Relaxed point defects in Tm2TiO5 (Pnma)

Each is one defect in a periodic cell, named by the atoms that it adds and removes. Nearby atoms may have rearranged, and its site needn't be the most stable one. Unless it was free, the lattice is the bulk crystal's, which may come from another functional.

One O vacancy (O59Ti12Tm24), loosely relaxed in r2SCAN:
95
Lattice="10.1788 0 0 0 10.8595 0 0 0 11.119" pbc="T T T"
O 2.296 0.905 0.51
O 2.296 4.514 0.526
O 2.295 8.156 0.524
Tm 3.715 2.706 0.637
Tm 3.707 6.335 0.639
Tm 3.712 9.963 0.64
O 5.05 0.904 1.151
O 5.032 4.522 1.172
O 5.032 8.148 1.172
O 7.793 0.905 1.261
Ti 8.454 2.723 1.291
O 7.761 4.528 1.265
Ti 8.451 6.334 1.302
O 7.761 8.141 1.266
Ti 8.452 9.947 1.291
O 0.015 2.732 1.678
O 0.005 6.334 1.724
O 0.013 9.937 1.679
Tm 1.184 0.905 2.474
Tm 1.229 4.516 2.515
Tm 1.232 8.155 2.515
O 2.523 2.637 2.593
O 2.528 6.336 2.551
O 2.522 10.033 2.592
O 7.646 2.72 3.003
O 7.614 6.335 3.005
O 7.645 9.95 3.004
Tm 6.321 0.907 3.055
Tm 6.307 4.517 3.058
Tm 6.305 8.151 3.059
O 5.127 2.679 3.84
O 5.128 9.992 3.843
O 5.086 6.334 3.853
Ti 3.391 2.676 4.264
O 2.666 4.514 4.293
Ti 3.347 6.335 4.263
O 2.666 8.155 4.297
Ti 3.391 9.994 4.263
O 0.006 0.905 4.392
O 10.119 4.524 4.388
O 10.12 8.145 4.388
Tm 8.8 2.724 4.929
Tm 8.798 6.334 4.922
Tm 8.8 9.945 4.932
O 7.417 0.905 5.044
O 7.381 4.523 5.044
O 7.381 8.147 5.044
O 2.785 2.622 6.048
O 2.787 10.05 6.047
O 2.793 6.333 6.08
Tm 1.345 0.905 6.226
Tm 1.381 4.518 6.178
Tm 1.379 8.15 6.181
O 0.044 2.731 6.738
O 0.06 6.336 6.72
O 0.046 9.94 6.739
O 7.494 2.718 6.827
O 7.5 6.335 6.823
O 7.493 9.951 6.828
Ti 6.824 0.905 6.853
Ti 6.813 4.527 6.855
Ti 6.814 8.142 6.856
O 5.092 0.905 7.274
O 5.076 4.523 7.255
O 5.076 8.148 7.255
O 2.562 0.905 8.13
Tm 3.869 2.707 8.062
O 2.554 4.512 8.104
Tm 3.859 6.334 8.057
O 2.555 8.157 8.104
Tm 3.869 9.963 8.064
O 7.654 0.905 8.559
Tm 8.953 2.72 8.619
O 7.646 4.529 8.563
Tm 8.96 6.335 8.615
O 7.645 8.14 8.564
Tm 8.953 9.949 8.618
O 10.169 0.905 9.411
O 10.174 4.525 9.424
O 10.174 8.145 9.424
Ti 1.725 0.905 9.825
Ti 1.731 4.52 9.824
Ti 1.73 8.15 9.824
O 2.408 2.715 9.854
O 5.134 2.716 9.945
O 2.408 6.335 9.851
O 5.138 6.335 9.948
O 2.409 9.955 9.854
O 5.135 9.953 9.945
Tm 6.47 0.906 10.483
Tm 6.464 4.527 10.487
Tm 6.464 8.142 10.488
O 7.876 2.719 10.599
O 7.888 6.334 10.602
O 7.875 9.951 10.599

One O vacancy (O59Ti12Tm24, charge +1, atomic moments summing to 0.6 μB), loosely relaxed in r2SCAN:
95
Lattice="10.1788 0 0 0 10.8595 0 0 0 11.119" pbc="T T T"
O 2.284 0.904 0.514
O 2.297 4.501 0.54
O 2.297 8.168 0.539
Tm 3.717 2.699 0.643
Tm 3.704 6.334 0.638
Tm 3.717 9.969 0.643
O 5.055 0.905 1.165
O 5.026 4.517 1.182
O 5.026 8.151 1.181
O 7.811 0.905 1.261
Ti 8.443 2.734 1.278
O 7.758 4.533 1.258
Ti 8.458 6.334 1.294
O 7.758 8.136 1.258
Ti 8.443 9.934 1.278
O 0.012 2.753 1.644
O 0.012 9.915 1.645
O 0.014 6.334 1.728
Tm 1.077 0.905 2.397
Tm 1.224 4.516 2.513
Tm 1.224 8.152 2.513
O 2.531 6.334 2.568
O 2.504 2.559 2.654
O 2.504 10.11 2.655
O 7.654 2.719 2.998
O 7.629 6.334 2.999
O 7.654 9.949 2.999
Tm 6.339 0.904 3.057
Tm 6.324 4.524 3.053
Tm 6.323 8.144 3.053
O 5.146 2.697 3.853
O 5.106 6.334 3.861
O 5.145 9.971 3.853
Ti 3.413 2.75 4.271
O 2.703 4.514 4.295
Ti 3.372 6.334 4.264
O 2.703 8.155 4.296
Ti 3.413 9.919 4.271
O 0.079 0.904 4.406
O 10.139 4.522 4.388
O 10.139 8.147 4.388
Tm 8.797 2.736 4.93
Tm 8.801 6.334 4.918
Tm 8.796 9.933 4.931
O 7.449 0.905 5.039
O 7.398 4.523 5.04
O 7.398 8.146 5.04
O 2.766 2.545 6.003
O 2.765 10.123 6.004
O 2.789 6.334 6.068
Tm 1.368 4.528 6.187
Tm 1.368 8.141 6.187
Tm 1.253 0.905 6.34
O 0.066 6.334 6.718
O 0.031 2.749 6.751
O 7.488 2.72 6.825
O 7.501 6.334 6.817
O 0.031 9.921 6.751
O 7.488 9.948 6.825
Ti 6.827 0.905 6.852
Ti 6.81 4.529 6.851
Ti 6.81 8.139 6.85
O 5.066 4.519 7.235
O 5.066 8.149 7.235
O 5.094 0.905 7.265
O 2.58 0.905 8.141
Tm 3.88 2.704 8.064
O 2.551 4.502 8.097
Tm 3.853 6.334 8.055
O 2.551 8.167 8.097
Tm 3.88 9.965 8.064
O 7.643 0.904 8.56
Tm 8.932 2.728 8.626
O 7.629 4.534 8.563
Tm 8.953 6.334 8.619
O 7.629 8.134 8.563
Tm 8.932 9.94 8.626
O 0.005 0.905 9.346
O 10.174 4.522 9.423
O 10.174 8.146 9.423
Ti 1.728 0.904 9.823
Ti 1.729 4.516 9.826
Ti 1.729 8.152 9.826
O 2.409 2.713 9.859
O 5.12 2.714 9.947
O 2.398 6.334 9.854
O 5.128 6.334 9.946
O 2.409 9.955 9.858
O 5.12 9.955 9.947
Tm 6.46 0.905 10.483
Tm 6.451 4.534 10.487
Tm 6.451 8.134 10.487
O 7.857 2.718 10.597
O 7.884 6.334 10.6
O 7.857 9.951 10.597

One O vacancy (O59Ti12Tm24, charge +2), loosely relaxed in r2SCAN:
95
Lattice="10.1788 0 0 0 10.8595 0 0 0 11.119" pbc="T T T"
O 2.363 4.547 0.539
O 2.36 8.126 0.539
Tm 3.727 6.339 0.628
Tm 3.877 2.844 0.727
Tm 3.879 9.822 0.727
O 4.914 0.905 1.12
O 7.681 0.906 1.25
O 5.094 4.563 1.171
O 5.096 8.107 1.174
Ti 8.437 2.704 1.277
O 7.806 4.522 1.256
Ti 8.476 6.336 1.289
O 7.807 8.151 1.257
Ti 8.438 9.968 1.277
O 0.006 2.653 1.659
O 0.035 6.335 1.684
O 0.006 10.02 1.659
O 2.496 2.623 2.479
Tm 1.214 4.517 2.487
Tm 1.215 8.155 2.487
O 2.496 10.049 2.479
Tm 1.076 0.907 2.646
O 2.524 6.336 2.559
O 7.629 2.712 2.999
O 7.655 6.336 3.002
O 7.63 9.96 2.999
Tm 6.308 0.906 3.056
Tm 6.349 4.541 3.068
Tm 6.348 8.132 3.068
O 5.058 2.714 3.756
O 5.092 6.336 3.845
O 5.059 9.959 3.756
Ti 3.338 2.703 4.227
O 2.681 4.504 4.248
O 2.681 8.169 4.249
Ti 3.339 9.97 4.228
O 2.607 0.906 4.312
Ti 3.36 6.337 4.254
O 10.082 0.905 4.41
O 10.14 4.514 4.387
O 10.139 8.159 4.386
Tm 8.773 2.74 4.935
Tm 8.831 6.337 4.927
Tm 8.772 9.931 4.937
O 7.36 0.906 5.03
O 7.386 4.536 5.042
O 7.385 8.137 5.043
O 2.833 2.721 6.061
O 2.798 6.336 6.09
O 2.834 9.951 6.062
Tm 1.355 0.906 6.185
Tm 1.388 4.509 6.186
Tm 1.388 8.163 6.186
O 0.054 2.727 6.715
O 0.087 6.336 6.741
O 0.055 9.945 6.716
Ti 6.815 0.906 6.838
O 7.469 2.728 6.82
O 7.531 6.336 6.816
O 7.469 9.944 6.821
Ti 6.816 4.553 6.852
Ti 6.815 8.119 6.853
O 5.08 0.906 7.253
O 5.076 4.553 7.277
O 5.076 8.119 7.279
Tm 3.964 2.724 8.029
Tm 3.962 9.948 8.032
O 2.571 0.908 8.064
Tm 3.836 6.335 8.09
O 2.566 4.397 8.216
O 2.566 8.273 8.215
O 7.618 0.906 8.548
O 7.668 4.546 8.547
O 7.667 8.125 8.548
Tm 8.932 2.719 8.588
Tm 9.003 6.336 8.614
Tm 8.931 9.952 8.589
O 10.14 0.905 9.247
O 0 4.487 9.465
O 0.001 8.185 9.465
Ti 1.681 0.906 9.629
O 2.314 6.335 9.832
O 5.136 2.764 9.946
Ti 1.722 4.491 9.883
O 5.12 6.334 9.941
Ti 1.723 8.179 9.882
O 5.138 9.909 9.946
O 2.353 2.517 10.184
O 2.357 10.154 10.181
Tm 6.454 0.906 10.453
Tm 6.515 4.553 10.457
Tm 6.512 8.119 10.459
O 7.875 2.704 10.583
O 7.907 6.337 10.592
O 7.875 9.968 10.585

One O vacancy (O59Ti12Tm24, charge +2), relaxed in HSE06:
95
Lattice="10.1788 0 0 0 10.8595 0 0 0 11.119" pbc="T T T"
O 2.359 4.551 0.526
O 2.358 8.121 0.526
Tm 3.728 6.336 0.623
Tm 3.871 2.846 0.712
Tm 3.87 9.827 0.711
O 4.911 0.906 1.121
O 5.093 4.559 1.171
O 5.094 8.116 1.171
O 7.679 0.907 1.261
Ti 8.428 2.708 1.288
O 7.805 4.524 1.268
Ti 8.471 6.336 1.3
O 7.806 8.149 1.268
Ti 8.427 9.966 1.288
O 10.161 2.657 1.673
O 0.015 6.335 1.69
O 10.161 10.021 1.672
O 2.489 2.628 2.484
Tm 1.217 4.521 2.485
Tm 1.217 8.152 2.484
O 2.488 10.046 2.484
O 2.52 6.336 2.561
Tm 1.071 0.908 2.653
O 7.619 2.715 3.004
O 7.642 6.336 3.004
O 7.619 9.959 3.003
Tm 6.309 0.907 3.065
Tm 6.344 4.541 3.073
Tm 6.344 8.132 3.073
O 5.042 2.712 3.761
O 5.042 9.963 3.761
O 5.074 6.335 3.852
Ti 3.335 2.704 4.222
O 2.682 4.504 4.245
Ti 3.355 6.335 4.248
O 2.683 8.168 4.245
Ti 3.334 9.968 4.222
O 2.609 0.906 4.306
O 10.085 0.906 4.416
O 10.144 4.516 4.391
O 10.144 8.156 4.39
Tm 8.776 2.742 4.943
Tm 8.833 6.336 4.931
Tm 8.776 9.931 4.942
O 7.367 0.906 5.042
O 7.386 4.536 5.052
O 7.386 8.138 5.052
O 2.831 2.721 6.05
O 2.83 9.951 6.05
O 2.798 6.334 6.082
Tm 1.354 0.906 6.175
Tm 1.385 4.507 6.183
Tm 1.385 8.163 6.183
O 0.051 2.725 6.713
O 0.082 6.334 6.739
O 0.053 9.947 6.713
Ti 6.828 0.905 6.844
O 7.47 2.727 6.829
O 7.533 6.336 6.823
O 7.473 9.945 6.829
Ti 6.827 4.552 6.86
Ti 6.828 8.121 6.86
O 5.102 0.904 7.242
O 5.098 4.554 7.269
O 5.099 8.121 7.269
O 2.587 0.906 8.048
Tm 3.977 2.723 8.01
Tm 3.974 9.946 8.012
Tm 3.844 6.335 8.088
O 2.582 4.391 8.22
O 2.581 8.275 8.219
O 7.626 0.905 8.55
Tm 8.932 2.721 8.593
O 7.673 4.547 8.55
Tm 9.002 6.335 8.619
O 7.673 8.126 8.55
Tm 8.933 9.95 8.593
O 10.161 0.905 9.218
O 0.02 4.488 9.457
O 0.02 8.18 9.457
Ti 1.693 0.904 9.598
O 2.317 6.334 9.817
O 5.133 2.76 9.94
Ti 1.727 4.492 9.874
O 5.121 6.335 9.943
Ti 1.727 8.175 9.873
O 5.133 9.91 9.94
O 2.332 2.509 10.182
O 2.335 10.158 10.177
Tm 6.454 0.906 10.462
Tm 6.514 4.552 10.468
Tm 6.514 8.121 10.468
O 7.876 2.705 10.597
O 7.905 6.336 10.605
O 7.876 9.969 10.597

One O vacancy (O59Ti12Tm24, charge +1, atomic moments summing to 0.7 μB), relaxed in HSE06:
95
Lattice="10.1788 0 0 0 10.8595 0 0 0 11.119" pbc="T T T"
O 2.326 4.552 0.519
O 2.326 8.122 0.519
Tm 3.713 6.336 0.614
Tm 3.813 2.815 0.651
Tm 3.814 9.858 0.652
O 4.939 0.906 1.135
O 5.065 4.532 1.165
O 5.066 8.141 1.165
O 7.7 0.906 1.271
Ti 8.428 2.709 1.298
O 7.785 4.525 1.278
Ti 8.456 6.336 1.306
O 7.786 8.147 1.278
Ti 8.428 9.964 1.298
O 10.159 2.677 1.686
O -0.001 6.335 1.699
O 10.16 9.999 1.686
O 2.5 2.642 2.488
Tm 1.215 4.519 2.479
Tm 1.216 8.154 2.479
O 2.5 10.032 2.487
Tm 1.104 0.907 2.616
O 2.514 6.336 2.551
O 7.611 2.713 3.008
O 7.624 6.335 3.008
O 7.611 9.96 3.008
Tm 6.299 0.906 3.068
Tm 6.327 4.532 3.073
Tm 6.327 8.139 3.073
O 5.053 2.711 3.81
O 5.071 6.334 3.844
O 5.053 9.963 3.809
Ti 3.336 2.705 4.227
O 2.679 4.506 4.24
Ti 3.35 6.335 4.237
O 2.68 8.165 4.24
Ti 3.336 9.968 4.227
O 2.625 0.906 4.297
O 10.103 0.905 4.404
O 10.134 4.516 4.385
O 10.135 8.156 4.386
Tm 8.782 2.73 4.948
Tm 8.818 6.335 4.935
Tm 8.783 9.942 4.948
O 7.369 0.906 5.049
O 7.383 4.531 5.055
O 7.383 8.142 5.055
O 2.82 2.719 6.049
O 2.819 9.952 6.049
O 2.798 6.335 6.054
Tm 1.38 0.906 6.202
Tm 1.385 4.514 6.177
Tm 1.385 8.157 6.177
O 0.055 2.716 6.726
O 0.07 6.334 6.727
O 0.056 9.957 6.727
O 7.491 2.72 6.838
O 7.519 6.336 6.833
O 7.493 9.952 6.837
Ti 6.823 0.906 6.86
Ti 6.829 4.536 6.87
Ti 6.83 8.136 6.87
O 5.103 0.904 7.261
O 5.106 4.538 7.271
O 5.106 8.135 7.271
O 2.596 0.906 8.088
Tm 3.904 2.715 8.057
O 2.572 4.476 8.144
Tm 3.861 6.335 8.063
O 2.572 8.195 8.145
Tm 3.903 9.956 8.057
O 7.638 0.905 8.562
Tm 8.957 2.709 8.619
O 7.675 4.535 8.561
Tm 8.992 6.335 8.617
O 7.675 8.137 8.561
Tm 8.958 9.962 8.619
O 10.141 0.905 9.404
O 0.025 4.508 9.436
O 0.025 8.163 9.436
Ti 1.707 0.906 9.725
Ti 1.742 4.508 9.834
O 2.384 6.335 9.826
Ti 1.742 8.163 9.834
O 5.157 2.746 9.943
O 5.138 6.335 9.946
O 5.157 9.925 9.943
O 2.414 2.657 9.986
O 2.414 10.017 9.986
Tm 6.458 0.906 10.471
Tm 6.503 4.543 10.474
Tm 6.503 8.128 10.474
O 7.88 2.712 10.612
O 7.906 6.335 10.611
O 7.88 9.961 10.612

One O vacancy (O59Ti12Tm24), relaxed in HSE06:
95
Lattice="10.1788 0 0 0 10.8595 0 0 0 11.119" pbc="T T T"
O 2.303 4.546 0.51
O 2.303 8.128 0.51
Tm 3.733 2.73 0.603
Tm 3.714 6.336 0.615
Tm 3.734 9.943 0.603
O 5.011 0.905 1.168
O 5.049 4.526 1.165
O 5.049 8.148 1.165
O 7.746 0.906 1.282
Ti 8.434 2.714 1.308
O 7.775 4.527 1.283
Ti 8.446 6.335 1.31
O 7.776 8.145 1.283
Ti 8.435 9.958 1.308
O 10.158 2.711 1.709
O 10.169 6.335 1.706
O 10.158 9.962 1.71
Tm 1.167 0.907 2.531
O 2.516 2.674 2.509
Tm 1.222 4.521 2.482
O 2.519 6.336 2.547
Tm 1.222 8.151 2.481
O 2.517 9.999 2.509
O 7.608 2.716 3.011
O 7.613 6.335 3.011
O 7.608 9.956 3.011
Tm 6.304 0.906 3.067
Tm 6.311 4.527 3.064
Tm 6.311 8.144 3.064
O 5.069 2.712 3.847
O 5.069 9.962 3.847
O 5.074 6.334 3.853
Ti 3.345 2.708 4.233
Ti 3.35 6.336 4.239
Ti 3.345 9.965 4.233
O 2.655 0.906 4.284
O 2.68 4.515 4.253
O 2.681 8.157 4.252
O 10.123 0.904 4.385
O 10.133 4.523 4.39
O 10.134 8.15 4.39
Tm 8.799 2.72 4.941
Tm 8.81 6.336 4.936
Tm 8.799 9.951 4.942
O 7.387 0.905 5.052
O 7.387 4.527 5.056
O 7.386 8.145 5.056
O 2.807 2.72 6.049
O 2.796 6.335 6.05
O 2.807 9.952 6.049
Tm 1.391 0.906 6.195
Tm 1.384 4.52 6.179
Tm 1.385 8.152 6.178
O 0.06 2.711 6.733
O 0.061 6.335 6.729
O 0.06 9.962 6.734
O 7.509 2.716 6.839
O 7.514 6.335 6.837
O 7.509 9.955 6.839
Ti 6.832 0.905 6.864
Ti 6.835 4.527 6.871
Ti 6.835 8.145 6.871
O 5.11 0.905 7.245
O 5.111 4.532 7.259
O 5.111 8.141 7.259
O 2.61 0.907 8.096
Tm 3.883 2.712 8.056
O 2.574 4.509 8.115
Tm 3.87 6.335 8.055
O 2.574 8.163 8.115
Tm 3.882 9.96 8.057
O 7.641 0.905 8.571
Tm 8.967 2.704 8.639
O 7.666 4.528 8.569
Tm 8.974 6.335 8.623
O 7.667 8.144 8.569
Tm 8.968 9.968 8.639
O 0.017 4.524 9.426
O 0.018 8.149 9.425
O 10.132 0.904 9.479
Ti 1.72 0.906 9.781
Ti 1.741 4.517 9.818
O 2.414 6.336 9.826
Ti 1.741 8.154 9.818
O 2.396 2.706 9.895
O 5.148 2.73 9.936
O 5.144 6.335 9.942
O 5.149 9.941 9.936
O 2.399 9.967 9.894
Tm 6.46 0.905 10.49
Tm 6.477 4.532 10.491
Tm 6.478 8.139 10.491
O 7.874 2.717 10.621
O 7.894 6.335 10.618
O 7.874 9.955 10.622

One interstitial Tm atom (O60Ti12Tm25, charge +3), loosely relaxed in r2SCAN:
97
Lattice="10.1788 0 0 0 10.8595 0 0 0 11.119" pbc="T T T"
Tm 9.739 8.15 0.122
O 1.761 8.149 0.439
O 2.234 0.872 0.504
O 2.238 4.56 0.505
Tm 3.636 2.714 0.646
Tm 3.741 6.27 0.681
Tm 3.736 10.022 0.679
O 4.966 0.921 1.172
O 7.638 0.919 1.232
O 4.969 4.51 1.172
O 7.647 4.513 1.232
O 4.912 8.148 1.152
Ti 8.399 2.717 1.295
O 7.682 8.147 1.371
Ti 8.282 6.226 1.461
Ti 8.28 10.068 1.462
O 10.125 2.714 1.703
O 10.038 6.499 1.735
O 10.038 9.801 1.737
Tm 1.19 0.913 2.503
O 2.464 2.716 2.54
Tm 1.191 4.518 2.503
O 2.484 6.351 2.547
O 2.486 9.942 2.549
Tm 1.266 8.146 2.696
O 7.572 2.715 2.989
Tm 6.203 0.955 3.122
Tm 6.205 4.478 3.121
O 7.491 6.299 3.1
Tm 6.204 8.145 3.144
O 7.493 9.993 3.103
O 5.036 2.717 3.888
O 5.047 6.309 3.871
O 5.048 9.983 3.872
O 2.626 0.917 4.27
Ti 3.295 2.717 4.271
O 2.624 4.516 4.27
Ti 3.325 6.308 4.281
O 2.71 8.146 4.347
Ti 3.326 9.984 4.282
O 10.091 0.888 4.357
O 10.09 4.544 4.355
O 10.118 8.146 4.44
Tm 8.799 2.716 4.914
Tm 8.786 6.324 4.945
Tm 8.788 9.967 4.945
O 7.379 8.146 5.041
O 7.354 0.947 5.052
O 7.355 4.486 5.052
O 2.779 2.717 6.076
O 2.805 6.298 6.079
O 2.806 9.994 6.08
Tm 1.358 0.912 6.194
Tm 1.358 4.519 6.194
Tm 1.38 8.147 6.204
O 0.054 2.716 6.716
O 0.061 6.328 6.704
O 0.061 9.964 6.707
O 7.494 6.312 6.814
O 7.494 9.979 6.813
Ti 6.832 0.938 6.859
O 7.55 2.717 6.87
Ti 6.833 4.495 6.859
Ti 6.86 8.146 6.858
O 5.104 0.951 7.277
O 5.103 4.482 7.274
O 5.144 8.146 7.279
Tm 3.851 2.716 8.032
Tm 3.971 6.3 7.999
O 2.706 8.145 7.989
Tm 3.971 9.992 8
O 2.583 0.889 8.101
O 2.582 4.545 8.102
Tm 8.962 6.284 8.508
Tm 8.963 10.008 8.508
O 7.656 0.895 8.599
Tm 9.001 2.716 8.629
O 7.656 4.536 8.6
O 7.717 8.146 8.554
O 0.174 8.144 9.211
O 0.038 0.873 9.362
O 0.038 4.56 9.364
Ti 1.956 8.145 9.658
Ti 1.762 0.89 9.79
O 2.39 2.716 9.843
Ti 1.762 4.542 9.791
O 2.61 6.369 9.839
O 2.609 9.923 9.836
O 5.131 2.717 9.959
O 5.288 6.322 9.971
O 5.289 9.968 9.972
Tm 6.406 0.977 10.431
Tm 6.408 4.457 10.434
Tm 6.437 8.144 10.461
O 7.892 2.715 10.599
O 8.247 6.558 10.671
O 8.25 9.735 10.67

One interstitial Tm atom (O60Ti12Tm25, charge +1), loosely relaxed in r2SCAN:
97
Lattice="10.1788 0 0 0 10.8595 0 0 0 11.119" pbc="T T T"
O 1.95 0.701 0.504
O 2.016 8.293 0.537
O 2.292 4.521 0.57
Tm 3.737 9.938 0.644
Tm 3.757 2.767 0.686
Tm 3.748 6.305 0.681
O 4.925 0.91 1.175
O 5.049 4.525 1.18
O 4.941 8.14 1.185
O 7.619 0.891 1.299
Ti 8.442 2.703 1.344
O 7.798 4.53 1.298
O 7.621 8.167 1.326
Ti 8.441 6.354 1.359
Ti 8.287 9.972 1.453
O 10.162 2.694 1.792
O 10.165 6.351 1.792
O 10.063 9.868 1.933
O 2.542 2.691 2.543
Tm 1.21 4.517 2.516
Tm 1.234 0.933 2.599
O 2.552 6.33 2.558
Tm 1.244 8.097 2.62
O 2.506 9.952 2.589
O 7.61 2.704 3.038
O 7.613 6.339 3.049
Tm 6.24 0.933 3.125
Tm 6.336 4.523 3.099
Tm 6.247 8.12 3.13
O 7.501 9.964 3.134
O 5.099 2.747 3.873
O 5.109 6.295 3.884
O 5.073 9.959 3.892
O 2.693 0.919 4.322
Ti 3.364 2.732 4.277
O 2.656 4.512 4.277
Ti 3.373 6.301 4.28
O 2.711 8.121 4.332
Ti 3.348 9.951 4.287
O 10.124 0.908 4.418
O 10.14 4.522 4.426
O 10.136 8.124 4.447
Tm 8.832 2.718 4.944
Tm 8.812 9.948 4.924
Tm 8.837 6.326 4.952
O 7.389 0.943 5.057
O 7.415 4.52 5.069
O 7.398 8.108 5.054
O 2.838 2.742 6.084
O 2.836 6.284 6.084
O 2.807 9.957 6.095
Tm 1.402 0.912 6.191
Tm 1.404 4.515 6.228
Tm 1.411 8.13 6.206
O 0.073 9.962 6.686
O 0.094 2.698 6.766
O 0.104 6.336 6.774
O 7.486 9.954 6.786
Ti 6.853 0.925 6.858
O 7.565 2.719 6.872
Ti 6.903 4.524 6.885
O 7.574 6.327 6.866
Ti 6.861 8.118 6.856
O 5.13 0.915 7.259
O 5.161 4.514 7.261
O 5.138 8.122 7.252
O 2.673 0.94 8.017
Tm 3.965 2.744 8.035
Tm 3.98 6.284 8.03
O 2.697 8.098 8.006
Tm 3.938 9.943 8.032
O 2.628 4.504 8.122
Tm 8.936 9.958 8.463
O 7.668 0.89 8.591
Tm 9.012 2.711 8.649
O 7.728 4.533 8.606
O 7.676 8.156 8.583
Tm 9.036 6.353 8.654
O 0.075 0.812 9.376
O 0.061 4.516 9.435
O 0.089 8.308 9.371
Ti 1.87 0.994 9.676
Ti 1.933 8.008 9.678
Ti 1.809 4.517 9.845
O 2.448 9.971 9.776
O 2.561 2.729 9.911
O 2.599 6.271 9.89
O 5.234 2.729 9.966
O 5.262 6.324 9.964
O 5.281 9.962 9.992
Tm 6.459 0.965 10.473
Tm 6.549 4.535 10.501
Tm 6.487 8.103 10.482
O 7.953 2.691 10.633
O 7.976 6.372 10.644
O 8.367 9.897 10.67
Tm 0.512 9.844 10.964

One interstitial Tm atom (O60Ti12Tm25, charge +2, atomic moments summing to 0.9 μB), loosely relaxed in r2SCAN:
97
Lattice="10.1788 0 0 0 10.8595 0 0 0 11.119" pbc="T T T"
Tm 9.781 8.178 0.152
O 2.216 0.872 0.503
O 2.22 4.558 0.505
O 1.833 8.151 0.471
Tm 3.632 2.713 0.65
Tm 3.719 6.287 0.672
Tm 3.715 10.004 0.67
O 4.946 0.918 1.171
O 7.609 0.939 1.228
O 4.95 4.514 1.171
O 7.617 4.506 1.227
O 4.899 8.146 1.158
Ti 8.389 2.714 1.292
Ti 8.3 6.224 1.448
O 7.636 8.13 1.373
Ti 8.288 10.073 1.447
O 10.124 2.718 1.703
O 10.073 6.502 1.74
O 10.082 9.772 1.752
Tm 1.17 0.898 2.496
O 2.455 2.713 2.539
Tm 1.179 4.525 2.499
O 2.501 6.344 2.557
O 2.505 9.946 2.558
Tm 1.274 8.147 2.696
O 7.575 2.721 2.999
Tm 6.215 0.947 3.108
Tm 6.214 4.485 3.109
O 7.512 6.291 3.109
Tm 6.227 8.148 3.128
O 7.504 9.996 3.113
O 5.031 2.716 3.873
O 5.06 6.306 3.88
O 5.058 9.986 3.884
O 2.618 0.916 4.272
Ti 3.292 2.714 4.261
O 2.623 4.514 4.271
Ti 3.337 6.306 4.283
Ti 3.336 9.985 4.284
O 10.088 0.894 4.363
O 10.091 4.54 4.362
O 2.727 8.145 4.358
O 10.124 8.142 4.452
Tm 8.795 2.717 4.915
Tm 8.79 6.325 4.941
Tm 8.787 9.966 4.935
O 7.386 8.143 5.042
O 7.352 0.953 5.056
O 7.352 4.484 5.057
O 2.782 2.716 6.073
O 2.807 6.29 6.081
O 2.804 10 6.082
Tm 1.355 0.912 6.193
Tm 1.359 4.52 6.194
Tm 1.385 8.146 6.213
O 0.054 2.718 6.717
O 0.066 6.327 6.711
O 0.064 9.964 6.705
O 7.499 6.314 6.813
O 7.495 9.977 6.809
Ti 6.833 0.934 6.861
O 7.548 2.718 6.875
Ti 6.834 4.5 6.863
Ti 6.855 8.146 6.853
O 5.135 8.145 7.249
O 5.102 0.947 7.271
O 5.104 4.485 7.275
Tm 3.852 2.715 8.033
Tm 3.964 6.303 8.003
O 2.714 8.144 7.982
Tm 3.962 9.987 8.003
O 2.583 0.897 8.095
O 2.584 4.535 8.097
Tm 8.967 6.302 8.521
Tm 8.961 9.993 8.517
O 7.652 0.892 8.598
Tm 8.993 2.717 8.63
O 7.654 4.546 8.601
O 7.692 8.144 8.552
O 0.15 8.157 9.209
O 0.034 0.878 9.354
O 0.036 4.555 9.356
Ti 1.953 8.141 9.662
Ti 1.757 0.89 9.787
O 2.396 2.715 9.845
Ti 1.759 4.539 9.789
O 2.593 6.349 9.828
O 2.59 9.938 9.825
O 5.131 2.716 9.959
O 5.284 6.331 9.971
O 5.279 9.963 9.968
Tm 6.405 0.969 10.44
Tm 6.402 4.46 10.437
Tm 6.456 8.151 10.488
O 7.89 2.72 10.584
O 8.244 9.741 10.648
O 8.26 6.56 10.664
